Relaxed structures: Mg2C3

Films of Mg2C3 with (010) faces were cut to different thicknesses. Each has the bulk's composition, and bare surfaces. The in-plane lattice was held at the bulk's, and all atoms relaxed.

Mg2C3 (C2/m), relaxed in N12 (VASP):
{"group": "C2/m", "cell": {"a": 4.746, "b": 4.624, "c": 4.951, "beta": 104.43}, "sites": [["C", "2a", 0, 0, 0], ["C", "4i", 0.1984, 0, 0.2371], ["Mg", "4i", 0.1908, 0.5, 0.3028]]}

The (010) surface of Mg2C3 (C2/m), 7.0 Å film, relaxed in HSE06 (our DFT code):
15
Lattice="5.0099 -0.0155 0 -1.1843 4.6333 0 0 0 17.6547" pbc="T T F"
C -0.592 2.317 6.409
C 3.483 1.366 6.466
C 0.342 3.252 6.466
Mg 1.335 0.882 6.558
Mg 2.491 3.736 6.558
C 0 0 8.827
C 0.954 0.912 8.827
Mg 3.163 1.436 8.827
Mg 0.663 3.181 8.827
C 2.872 3.705 8.827
Mg 1.335 0.882 11.097
Mg 2.491 3.736 11.097
C 3.483 1.366 11.189
C -0.592 2.317 11.246
C 0.342 3.252 11.189

The (010) surface of Mg2C3 (C2/m), 7.0 Å film, relaxed in PBEsol (our DFT code):
15
Lattice="4.9812 -0.0001 0 -1.1633 4.6518 0 0 0 17.6547" pbc="T T F"
C -0.582 2.326 6.412
C 3.475 1.369 6.471
C 0.343 3.283 6.471
Mg 1.319 0.891 6.561
Mg 2.499 3.76 6.561
C 0 0 8.827
C 0.944 0.938 8.827
Mg 3.156 1.451 8.827
Mg 0.662 3.201 8.827
C 2.874 3.714 8.827
Mg 1.319 0.891 11.094
Mg 2.499 3.76 11.094
C 3.475 1.369 11.184
C -0.582 2.326 11.243
C 0.343 3.283 11.184

The (010) surface of Mg2C3 (C2/m), 7.0 Å film, relaxed in r2SCAN (our DFT code):
15
Lattice="5.0134 -0.0051 0 -1.1756 4.6249 0 0 0 17.6547" pbc="T T F"
C -0.588 2.312 6.4
Mg 1.332 0.891 6.55
C 3.484 1.373 6.46
C 0.354 3.246 6.46
Mg 2.506 3.729 6.55
C 0 0 8.827
C 0.96 0.913 8.827
Mg 3.17 1.434 8.827
Mg 0.668 3.186 8.827
C 2.877 3.707 8.827
Mg 1.332 0.891 11.105
Mg 2.506 3.729 11.105
C 3.484 1.373 11.194
C 0.354 3.246 11.194
C -0.588 2.312 11.254

The (010) surface of Mg2C3 (C2/m), 7.0 Å film, relaxed in N12 (VASP):
15
Lattice="4.95 -0.0143 0 -1.1691 4.5996 0 0 0 17.6547" pbc="T T F"
C -0.585 2.3 6.425
C 3.452 1.345 6.478
C 0.329 3.24 6.478
Mg 1.33 0.877 6.582
Mg 2.451 3.708 6.582
C 0 0 8.827
C 0.935 0.92 8.827
Mg 3.123 1.424 8.827
Mg 0.658 3.161 8.827
C 2.846 3.665 8.827
Mg 1.33 0.877 11.073
Mg 2.451 3.708 11.073
C 3.452 1.345 11.177
C -0.585 2.3 11.23
C 0.329 3.24 11.177

The (010) surface of Mg2C3 (C2/m), 9.3 Å film, relaxed in HSE06 (our DFT code):
20
Lattice="5.0099 -0.0155 0 -1.1843 4.6333 0 0 0 19.982" pbc="T T F"
C -0.592 2.317 6.407
C 3.482 1.367 6.463
C 0.344 3.251 6.463
Mg 1.332 0.881 6.555
Mg 2.493 3.737 6.555
C 0 0 8.823
C 0.955 0.909 8.83
Mg 3.144 1.429 8.819
Mg 0.681 3.189 8.819
C 2.87 3.708 8.83
Mg 1.273 0.872 11.163
C 3.462 1.392 11.152
C -0.592 2.317 11.159
C 0.363 3.226 11.152
Mg 2.552 3.746 11.163
Mg 3.085 1.42 13.427
Mg 0.74 3.198 13.427
C 0.936 0.934 13.519
C 2.89 3.684 13.519
C 0 0 13.575

The (010) surface of Mg2C3 (C2/m), 9.3 Å film, relaxed in PBEsol (our DFT code):
20
Lattice="4.9812 -0.0001 0 -1.1633 4.6518 0 0 0 19.982" pbc="T T F"
C -0.582 2.326 6.413
C 3.473 1.37 6.471
C 0.345 3.282 6.471
Mg 1.316 0.89 6.56
Mg 2.502 3.761 6.56
C 0 0 8.823
C 0.946 0.934 8.833
Mg 3.139 1.444 8.822
Mg 0.679 3.208 8.822
C 2.872 3.718 8.833
C 3.454 1.392 11.149
C 0.364 3.26 11.149
Mg 1.261 0.882 11.16
C -0.582 2.326 11.159
Mg 2.557 3.77 11.16
Mg 3.083 1.436 13.422
Mg 0.734 3.216 13.422
C 0.926 0.956 13.511
C 2.892 3.696 13.511
C 0 0 13.569

The (010) surface of Mg2C3 (C2/m), 9.3 Å film, relaxed in r2SCAN (our DFT code):
20
Lattice="5.0134 -0.0051 0 -1.1756 4.6249 0 0 0 19.982" pbc="T T F"
C -0.588 2.312 6.396
Mg 1.33 0.89 6.543
C 3.483 1.374 6.455
C 0.355 3.245 6.455
Mg 2.508 3.73 6.543
C 0 0 8.819
C 0.962 0.909 8.827
Mg 3.153 1.427 8.817
Mg 0.685 3.193 8.817
C 2.875 3.711 8.827
Mg 1.273 0.88 11.165
C 3.463 1.398 11.155
C -0.588 2.312 11.163
C 0.375 3.222 11.155
Mg 2.565 3.739 11.165
Mg 3.096 1.417 13.439
Mg 0.742 3.202 13.439
C 0.943 0.933 13.527
C 2.895 3.687 13.527
C 0 0 13.586

The (010) surface of Mg2C3 (C2/m), 9.3 Å film, relaxed in N12 (VASP):
20
Lattice="4.95 -0.0143 0 -1.1691 4.5996 0 0 0 19.982" pbc="T T F"
C -0.585 2.3 6.433
C 3.451 1.346 6.485
C 0.33 3.239 6.485
Mg 1.327 0.876 6.589
Mg 2.454 3.709 6.589
C 0 0 8.83
C 0.936 0.916 8.841
Mg 3.107 1.416 8.827
Mg 0.674 3.169 8.827
C 2.844 3.669 8.841
C 3.429 1.369 11.141
C 0.352 3.216 11.141
Mg 1.259 0.869 11.155
C -0.585 2.3 11.152
Mg 2.522 3.716 11.155
Mg 3.038 1.409 13.393
Mg 0.743 3.176 13.393
C 0 0 13.549
C 0.915 0.94 13.497
C 2.866 3.646 13.497

The (010) surface of Mg2C3 (C2/m), 11.6 Å film, relaxed in HSE06 (our DFT code):
25
Lattice="5.0099 -0.0155 0 -1.1843 4.6333 0 0 0 22.3094" pbc="T T F"
C -0.592 2.317 6.405
C 3.482 1.367 6.46
C 0.343 3.251 6.46
Mg 1.333 0.881 6.552
Mg 2.493 3.737 6.552
C 0 0 8.821
C 0.956 0.908 8.828
Mg 3.146 1.43 8.816
Mg 0.679 3.188 8.816
C 2.869 3.709 8.828
Mg 1.292 0.88 11.155
C 3.461 1.395 11.155
C -0.592 2.317 11.155
C 0.364 3.223 11.155
Mg 2.534 3.738 11.155
C 0 0 13.488
C 0.956 0.908 13.482
Mg 3.146 1.43 13.493
Mg 0.679 3.188 13.493
C 2.869 3.709 13.482
Mg 1.333 0.881 15.757
C 3.482 1.367 15.849
C 0.343 3.251 15.849
Mg 2.493 3.737 15.757
C -0.592 2.317 15.905

The (010) surface of Mg2C3 (C2/m), 11.6 Å film, relaxed in PBEsol (our DFT code):
25
Lattice="4.9812 -0.0001 0 -1.1633 4.6518 0 0 0 22.3094" pbc="T T F"
C -0.582 2.326 6.412
C 3.473 1.37 6.47
C 0.344 3.282 6.47
Mg 1.316 0.89 6.559
Mg 2.502 3.762 6.559
C 0 0 8.825
C 0.947 0.933 8.833
Mg 3.141 1.445 8.821
Mg 0.677 3.207 8.821
C 2.871 3.719 8.833
Mg 1.278 0.889 11.155
C 3.452 1.395 11.155
C -0.582 2.326 11.155
C 0.366 3.257 11.155
Mg 2.54 3.762 11.155
C 0 0 13.485
C 0.947 0.933 13.477
Mg 3.141 1.445 13.488
Mg 0.677 3.207 13.488
C 2.871 3.719 13.477
Mg 1.316 0.89 15.75
C 3.473 1.37 15.839
C 0.344 3.282 15.839
Mg 2.502 3.762 15.75
C -0.582 2.326 15.897

The (010) surface of Mg2C3 (C2/m), 11.6 Å film, relaxed in r2SCAN (our DFT code):
25
Lattice="5.0134 -0.0051 0 -1.1756 4.6249 0 0 0 22.3094" pbc="T T F"
C 3.483 1.374 6.449
C -0.588 2.312 6.39
C 0.355 3.245 6.449
Mg 1.33 0.89 6.537
Mg 2.508 3.73 6.537
C 0 0 8.814
C 0.964 0.908 8.821
Mg 3.155 1.428 8.811
Mg 0.683 3.192 8.811
C 2.874 3.712 8.821
Mg 1.29 0.887 11.155
C 3.462 1.402 11.155
C -0.588 2.312 11.155
C 0.376 3.218 11.155
Mg 2.548 3.733 11.155
C 0 0 13.495
C 0.964 0.908 13.489
Mg 3.155 1.428 13.499
Mg 0.683 3.192 13.499
C 2.874 3.712 13.489
Mg 1.33 0.89 15.772
Mg 2.508 3.73 15.772
C 3.483 1.374 15.861
C -0.588 2.312 15.92
C 0.355 3.245 15.861

The (010) surface of Mg2C3 (C2/m), 11.6 Å film, relaxed in N12 (VASP):
25
Lattice="4.95 -0.0143 0 -1.1691 4.5996 0 0 0 22.3094" pbc="T T F"
C -0.585 2.3 6.434
C 3.451 1.346 6.485
C 0.33 3.24 6.485
Mg 1.327 0.876 6.593
Mg 2.453 3.709 6.593
C 0 0 8.837
C 0.937 0.916 8.846
Mg 3.109 1.417 8.828
Mg 0.672 3.168 8.828
C 2.844 3.669 8.846
Mg 1.28 0.879 11.155
C 3.428 1.372 11.155
C -0.585 2.3 11.155
C 0.353 3.213 11.155
Mg 2.501 3.707 11.155
C 0 0 13.473
C 0.937 0.916 13.464
Mg 3.109 1.417 13.481
Mg 0.672 3.168 13.481
C 2.844 3.669 13.464
Mg 1.327 0.876 15.716
Mg 2.453 3.709 15.716
C 3.451 1.346 15.824
C 0.33 3.24 15.824
C -0.585 2.3 15.875

The (010) surface of Mg2C3 (C2/m), 14.0 Å film, relaxed in HSE06 (our DFT code):
30
Lattice="5.0099 -0.0155 0 -1.1843 4.6333 0 0 0 24.6367" pbc="T T F"
C -0.592 2.317 6.402
Mg 1.333 0.881 6.549
C 3.482 1.367 6.457
C 0.343 3.251 6.457
Mg 2.493 3.737 6.549
C 0 0 8.819
C 0.956 0.909 8.825
Mg 3.146 1.43 8.814
Mg 0.679 3.188 8.814
C 2.869 3.709 8.825
Mg 1.29 0.879 11.152
C 3.46 1.395 11.152
C -0.592 2.317 11.153
C 0.366 3.222 11.152
Mg 2.536 3.738 11.152
C 0 0 13.483
C 0.958 0.906 13.485
Mg 3.128 1.422 13.485
Mg 0.698 3.196 13.485
C 2.868 3.712 13.485
Mg 1.271 0.871 15.823
C 3.461 1.393 15.812
C -0.592 2.317 15.818
C 0.364 3.225 15.812
Mg 2.554 3.746 15.823
Mg 3.085 1.42 18.087
Mg 0.74 3.198 18.087
C 0 0 18.235
C 0.936 0.934 18.179
C 2.89 3.684 18.179

The (010) surface of Mg2C3 (C2/m), 14.0 Å film, relaxed in PBEsol (our DFT code):
30
Lattice="4.9812 -0.0001 0 -1.1633 4.6518 0 0 0 24.6367" pbc="T T F"
C -0.582 2.326 6.412
C 3.473 1.369 6.47
C 0.344 3.282 6.47
Mg 1.316 0.89 6.559
Mg 2.502 3.762 6.559
C 0 0 8.825
C 0.947 0.933 8.832
Mg 3.14 1.445 8.822
Mg 0.677 3.207 8.822
C 2.871 3.719 8.832
Mg 1.276 0.888 11.154
C 3.451 1.396 11.155
C -0.582 2.326 11.156
C 0.367 3.255 11.155
Mg 2.542 3.763 11.154
C 0 0 13.481
C 0.949 0.93 13.482
Mg 3.123 1.437 13.483
Mg 0.695 3.214 13.483
C 2.869 3.722 13.482
Mg 1.259 0.881 15.815
C 3.453 1.393 15.804
C -0.582 2.326 15.812
C 0.365 3.259 15.804
Mg 2.559 3.771 15.815
Mg 3.083 1.436 18.078
Mg 0.735 3.216 18.078
C 0 0 18.224
C 0.926 0.956 18.167
C 2.892 3.695 18.167

The (010) surface of Mg2C3 (C2/m), 14.0 Å film, relaxed in r2SCAN (our DFT code):
30
Lattice="5.0134 -0.0051 0 -1.1756 4.6249 0 0 0 24.6367" pbc="T T F"
C 3.483 1.374 6.443
C -0.588 2.312 6.384
C 0.355 3.245 6.443
Mg 1.33 0.89 6.531
Mg 2.508 3.73 6.531
C 0 0 8.808
C 0.963 0.908 8.815
Mg 3.154 1.428 8.805
Mg 0.684 3.192 8.805
C 2.874 3.712 8.815
Mg 1.288 0.886 11.148
C 3.461 1.403 11.149
C 0.377 3.217 11.149
Mg 2.549 3.733 11.148
C -0.588 2.312 11.15
C 0 0 13.487
C 0.965 0.905 13.488
Mg 3.137 1.421 13.488
Mg 0.701 3.199 13.488
C 2.873 3.715 13.488
Mg 1.271 0.879 15.832
C 3.462 1.399 15.822
C -0.588 2.312 15.829
C 0.376 3.221 15.822
Mg 2.567 3.74 15.832
Mg 3.096 1.418 18.106
Mg 0.742 3.202 18.106
C 0.943 0.933 18.194
C 2.895 3.687 18.194
C 0 0 18.253

The (010) surface of Mg2C3 (C2/m), 14.0 Å film, relaxed in N12 (VASP):
30
Lattice="4.95 -0.0143 0 -1.1691 4.5996 0 0 0 24.6367" pbc="T T F"
C -0.585 2.3 6.443
C 3.451 1.346 6.495
C 0.33 3.24 6.495
Mg 1.328 0.876 6.599
Mg 2.453 3.709 6.599
C 0 0 8.843
Mg 3.109 1.417 8.837
Mg 0.672 3.168 8.837
C 0.937 0.916 8.851
C 2.844 3.669 8.851
Mg 1.277 0.877 11.157
C 3.427 1.373 11.161
C -0.585 2.3 11.162
C 0.354 3.212 11.161
Mg 2.504 3.708 11.157
C 0 0 13.474
C 0.939 0.912 13.476
Mg 3.088 1.408 13.48
Mg 0.693 3.177 13.48
C 2.842 3.673 13.476
Mg 1.257 0.868 15.799
C 3.429 1.369 15.786
C -0.585 2.3 15.794
C 0.352 3.216 15.786
Mg 2.524 3.717 15.799
Mg 3.038 1.409 18.037
Mg 0.743 3.176 18.037
C 0.915 0.94 18.141
C 2.866 3.645 18.141
C 0 0 18.193
